Relaxed crystal structures

Cu2Te (Pmmn), relaxed in r2SCAN:
{"group": "Pmmn", "origin": 2, "cell": {"a": 4.38, "b": 5.816, "c": 4.479}, "sites": [["Cu", "4e", 0.25, 0.5312, 0.1316], ["Te", "2a", 0.25, 0.25, 0.6751]]}

Ni2Te (Pnma), relaxed in r2SCAN:
{"group": "Pnma", "cell": {"a": 8, "b": 3.707, "c": 6.113}, "sites": [["Ni", "4c", 0.0905, 0.25, 0.1759], ["Ni", "4c", 0.3894, 0.25, 1.0045], ["Te", "4c", 0.1392, 0.25, 0.7712]]}

CuPdTe (Pnma), relaxed in r2SCAN:
{"group": "Pnma", "cell": {"a": 11.56, "b": 4.294, "c": 4.443}, "sites": [["Pd", "4c", 0.0028, 0.25, 0.2069], ["Cu", "4c", 0.3669, 0.25, 0.8186], ["Te", "4c", 0.1454, 0.25, 0.7083]]}

CuAuTe (Pnma), relaxed in r2SCAN:
{"group": "Pnma", "cell": {"a": 8.675, "b": 4.374, "c": 6.604}, "sites": [["Au", "4c", 0.2252, 0.25, 0.395], ["Cu", "4c", 0.41, 0.25, 1.0475], ["Te", "4c", 0.0893, 0.25, 0.7911]]}

RhTe2 (Pnma), relaxed in r2SCAN:
{"group": "Pnma", "cell": {"a": 13.525, "b": 4.003, "c": 5.387}, "sites": [["Rh", "4c", 0.1344, 0.25, 0.9794], ["Te", "4c", 0.9488, 0.25, 0.7647], ["Te", "4c", 0.8072, 0.25, 0.3023]]}

RhTe2 (Pnma), relaxed in PBEsol:
{"group": "Pnma", "cell": {"a": 13.425, "b": 3.984, "c": 5.231}, "sites": [["Rh", "4c", 0.1334, 0.25, 0.9898], ["Te", "4c", 0.952, 0.25, 0.7536], ["Te", "4c", 0.8067, 0.25, 0.2924]]}

CoTe2 (Pnma), relaxed in r2SCAN:
{"group": "Pnma", "cell": {"a": 12.985, "b": 3.826, "c": 5.382}, "sites": [["Co", "4c", 0.135, 0.25, 0.9773], ["Te", "4c", 0.9475, 0.25, 0.7773], ["Te", "4c", 0.8048, 0.25, 0.2966]]}

NiTe2 (Pnma), relaxed in r2SCAN:
{"group": "Pnma", "cell": {"a": 13.385, "b": 3.868, "c": 5.295}, "sites": [["Ni", "4c", 0.1312, 0.25, 0.9878], ["Te", "4c", 0.9495, 0.25, 0.7627], ["Te", "4c", 0.8042, 0.25, 0.2871]]}

NiTe2 (Pnma), relaxed in PBEsol:
{"group": "Pnma", "cell": {"a": 13.222, "b": 3.845, "c": 5.142}, "sites": [["Ni", "4c", 0.1306, 0.25, 0.9945], ["Te", "4c", 0.9521, 0.25, 0.752], ["Te", "4c", 0.8034, 0.25, 0.2804]]}

PdTe2 (Pnma), relaxed in PBEsol:
{"group": "Pnma", "cell": {"a": 13.926, "b": 4.061, "c": 5.153}, "sites": [["Pd", "4c", 0.1285, 0.25, 0.9958], ["Te", "4c", 0.9535, 0.25, 0.7378], ["Te", "4c", 0.8056, 0.25, 0.2884]]}

NiTeSe (Pnma), relaxed in PBEsol:
{"group": "Pnma", "cell": {"a": 12.646, "b": 3.705, "c": 4.94}, "sites": [["Ni", "4c", 0.1391, 0.25, 0.9806], ["Te", "4c", 0.9487, 0.25, 0.7465], ["Se", "4c", 0.8034, 0.25, 0.2852]]}

CuTe2 (Pnma), relaxed in PBEsol:
{"group": "Pnma", "cell": {"a": 13.72, "b": 3.956, "c": 5.132}, "sites": [["Cu", "4c", 0.1294, 0.25, 0.9985], ["Te", "4c", 0.9513, 0.25, 0.7275], ["Te", "4c", 0.8061, 0.25, 0.2891]]}

NiTeS (Pnma), relaxed in r2SCAN:
{"group": "Pnma", "cell": {"a": 12.454, "b": 3.621, "c": 4.885}, "sites": [["Ni", "4c", 0.1466, 0.25, 0.9642], ["Te", "4c", 0.9443, 0.25, 0.7473], ["S", "4c", 0.8043, 0.25, 0.2995]]}
